Relaxed structures: Al0.25Ga0.75N/Al0.125Ga0.875N on GaN(10−10)

Each layer is strained to the substrate's lattice, and an alloy is one quasirandom cell.

A superlattice of the two layers (Al12Ga52N64), relaxed in r2SCAN:
128
Lattice="10.362 0 0 0 6.364 0 0 0 21.8546" pbc="T T T"
N 0.67 1.555 0.927
Ga 3.882 1.589 0.91
N 5.844 1.629 0.94
Ga 9.065 1.594 0.908
N 0.671 4.809 0.928
Ga 3.883 4.776 0.913
Ga 9.064 4.771 0.911
N 5.846 4.737 0.952
Al 1.298 0.001 1.814
N 3.211 0.001 1.849
Ga 6.463 0.006 1.831
N 8.415 0.001 1.809
Ga 1.291 3.181 1.811
N 3.239 3.182 1.814
Al 6.469 3.179 1.83
N 8.373 3.182 1.805
N 0.666 0.003 3.597
Al 3.879 0.004 3.628
Ga 9.066 0.007 3.634
N 5.872 3.144 3.628
N 0.64 3.179 3.639
Ga 3.904 3.179 3.635
Ga 9.043 3.175 3.634
N 5.784 0.04 3.664
Ga 1.302 1.589 4.539
N 3.263 1.558 4.517
Al 6.455 1.585 4.545
N 8.362 1.585 4.536
Ga 1.3 4.774 4.535
N 3.27 4.805 4.512
Ga 6.461 4.781 4.537
N 8.421 4.779 4.534
N 5.862 1.558 6.347
N 0.664 1.627 6.382
Ga 3.892 1.594 6.362
Ga 9.055 1.59 6.356
N 0.673 4.737 6.383
Ga 3.882 4.769 6.363
N 5.842 4.806 6.384
Ga 9.066 4.775 6.363
Ga 1.29 0.002 7.265
N 3.241 0.002 7.262
Al 6.469 0.001 7.258
N 8.373 0 7.255
Al 1.298 3.181 7.269
N 3.212 3.179 7.3
Ga 6.463 3.182 7.269
N 8.415 3.182 7.263
N 0.666 3.184 9.052
Al 3.879 3.184 9.08
N 5.786 3.217 9.103
Ga 9.067 3.188 9.087
N 5.872 6.329 9.054
N 0.639 6.362 9.092
Ga 3.904 6.361 9.083
Ga 9.041 6.358 9.082
Ga 1.302 1.591 9.99
N 3.269 1.622 9.964
Ga 6.462 1.594 9.976
N 8.421 1.596 9.99
N 3.261 4.74 9.965
Ga 1.303 4.772 9.991
Al 6.455 4.771 9.973
N 8.362 4.767 9.987
N 0.679 1.552 11.839
Ga 3.873 1.583 11.819
N 5.826 1.586 11.81
Ga 9.075 1.586 11.816
N 0.669 4.811 11.835
Ga 3.883 4.779 11.812
N 5.844 4.778 11.76
Ga 9.064 4.777 11.805
Ga 1.292 3.184 12.722
N 3.244 3.185 12.72
Ga 6.474 3.187 12.704
N 8.432 3.182 12.717
Al 1.3 6.361 12.728
Ga 6.465 6.358 12.719
N 8.417 6.363 12.724
N 3.207 6.36 12.761
N 5.838 3.185 14.542
N 0.672 6.363 14.513
Al 3.869 6.363 14.542
N 5.77 6.361 14.541
Ga 9.076 6.363 14.547
N 0.656 3.182 14.556
Ga 3.884 3.183 14.552
Ga 9.063 3.182 14.552
N 3.263 1.556 15.437
N 3.262 4.808 15.439
Ga 1.303 1.587 15.459
Ga 6.464 1.583 15.451
N 8.423 1.586 15.458
Ga 1.303 4.776 15.46
Ga 6.464 4.781 15.456
N 8.423 4.778 15.459
N 0.678 1.629 17.309
Ga 3.874 1.597 17.29
N 5.829 1.592 17.291
Ga 9.074 1.595 17.288
N 0.678 4.735 17.31
Ga 3.874 4.767 17.291
N 5.828 4.772 17.293
Ga 9.075 4.769 17.289
Ga 1.293 0 18.198
N 3.243 0 18.198
Ga 6.474 0 18.205
N 8.432 0 18.194
Al 1.302 3.182 18.201
N 3.206 3.182 18.237
Ga 6.465 3.182 18.208
N 8.417 3.182 18.197
N 0.657 0 20.031
Ga 3.884 0 20.03
Ga 9.064 0 20.029
N 0.673 3.182 19.985
Al 3.869 3.182 20.018
N 5.77 3.183 20.029
Ga 9.077 3.182 20.019
N 5.838 6.363 20.045
Ga 1.303 1.595 20.934
N 3.264 1.627 20.915
Ga 6.464 1.604 20.946
N 8.423 1.597 20.93
N 3.265 4.738 20.917
Ga 1.303 4.769 20.935
N 8.423 4.767 20.933
Ga 6.464 4.76 20.952
